Relaxed crystal structures

AgCdO2 (C2/m), relaxed in r2SCAN:
{"group": "C2/m", "cell": {"a": 6.721, "b": 9.168, "c": 3.38, "beta": 92.2}, "sites": [["Ag", "2a", 0, 0, 0], ["Ag", "2b", 0, 0.5, 0], ["Cd", "4f", 0.25, 0.25, 0.5], ["O", "4g", 0, 0.2266, 0], ["O", "4i", 0.2499, 0, 0.3727]]}

AgMo2O6 (P4/mmm), relaxed in r2SCAN:
{"group": "P4/mmm", "cell": {"a": 3.833, "c": 7.692}, "sites": [["Ag", "1a", 0, 0, 0], ["Mo", "2h", 0.5, 0.5, 0.2564], ["O", "1c", 0.5, 0.5, 0], ["O", "1d", 0.5, 0.5, 0.5], ["O", "4i", 0, 0.5, 0.2503]]}

HgCd2O3 (C2), relaxed in r2SCAN:
{"group": "C2", "cell": {"a": 5.867, "b": 3.383, "c": 17.632, "beta": 104.15}, "sites": [["Cd", "4c", 0.3909, 0, 0.078], ["Cd", "4c", 0.1721, 0.0009, 0.2342], ["Hg", "4c", 0.538, 0.2802, 0.4071], ["O", "2a", 0, 0.0008, 0], ["O", "4c", 0.7819, -0.0013, 0.156], ["O", "4c", 0.5553, 0.0105, 0.3067], ["O", "2b", 0, 0.104, 0.5]]}

HgCd3O4 (C2), relaxed in r2SCAN:
{"group": "C2", "cell": {"a": 5.837, "b": 3.367, "c": 22.66, "beta": 95.91}, "sites": [["Cd", "4c", 0.3571, 0, 0.0595], ["Cd", "4c", 0.0716, -0.0003, 0.1785], ["Cd", "4c", 0.7856, 0.0007, 0.2976], ["Hg", "4c", 0.0773, 0.2805, 0.4293], ["O", "2a", 0, -0.0001, 0], ["O", "4c", 0.7142, 0.0002, 0.119], ["O", "4c", 0.4291, -0.0016, 0.238], ["O", "4c", 0.1378, 0.0103, 0.353], ["O", "2b", 0, 0.6048, 0.5]]}
